Relaxed crystal structures

HgCd2ZnSe4 (I-42m), relaxed in r2SCAN+rVV10:
{"group": "I-42m", "cell": {"a": 6, "c": 11.946}, "sites": [["Cd", "4d", 0, 0.5, 0.25], ["Hg", "2a", 0, 0, 0], ["Zn", "2b", 0, 0, 0.5], ["Se", "8i", 0.2341, 0.2341, 0.3803]]}

HgCd2ZnSe4 (Pmn21), relaxed in r2SCAN+rVV10:
{"group": "Pmn2_1", "cell": {"a": 8.462, "b": 7.327, "c": 6.943}, "sites": [["Cd", "4b", 0.251, 0.3305, 0], ["Hg", "2a", 0, 0.8392, -0.0016], ["Zn", "2a", 0, 0.1688, 0.4972], ["Se", "4b", 0.2361, 0.3272, 0.3803], ["Se", "2a", 0, 0.8542, 0.3824], ["Se", "2a", 0, 0.174, 0.8495]]}

HgCd2ZnSe4 (I-4), relaxed in r2SCAN+rVV10:
{"group": "I-4", "cell": {"a": 5.996, "c": 11.966}, "sites": [["Cd", "2a", 0, 0, 0], ["Hg", "2c", 0, 0.5, 0.25], ["Cd", "2d", 0, 0.5, 0.75], ["Zn", "2b", 0, 0, 0.5], ["Se", "8g", 0.2377, 0.2343, 0.382]]}

HgCd2ZnSe4 (P-42m), relaxed in r2SCAN+rVV10:
{"group": "P-42m", "cell": {"a": 5.997, "c": 5.986}, "sites": [["Zn", "1a", 0, 0, 0], ["Hg", "1d", 0.5, 0.5, 0], ["Cd", "2f", 0.5, 0, 0.5], ["Se", "4n", 0.2358, 0.2358, 0.239]]}

HgCd2ZnSe4 (I-42m), relaxed in r2SCAN:
{"group": "I-42m", "cell": {"a": 6.032, "c": 12.013}, "sites": [["Cd", "4d", 0, 0.5, 0.25], ["Hg", "2a", 0, 0, 0], ["Zn", "2b", 0, 0, 0.5], ["Se", "8i", 0.2342, 0.2342, 0.3803]]}
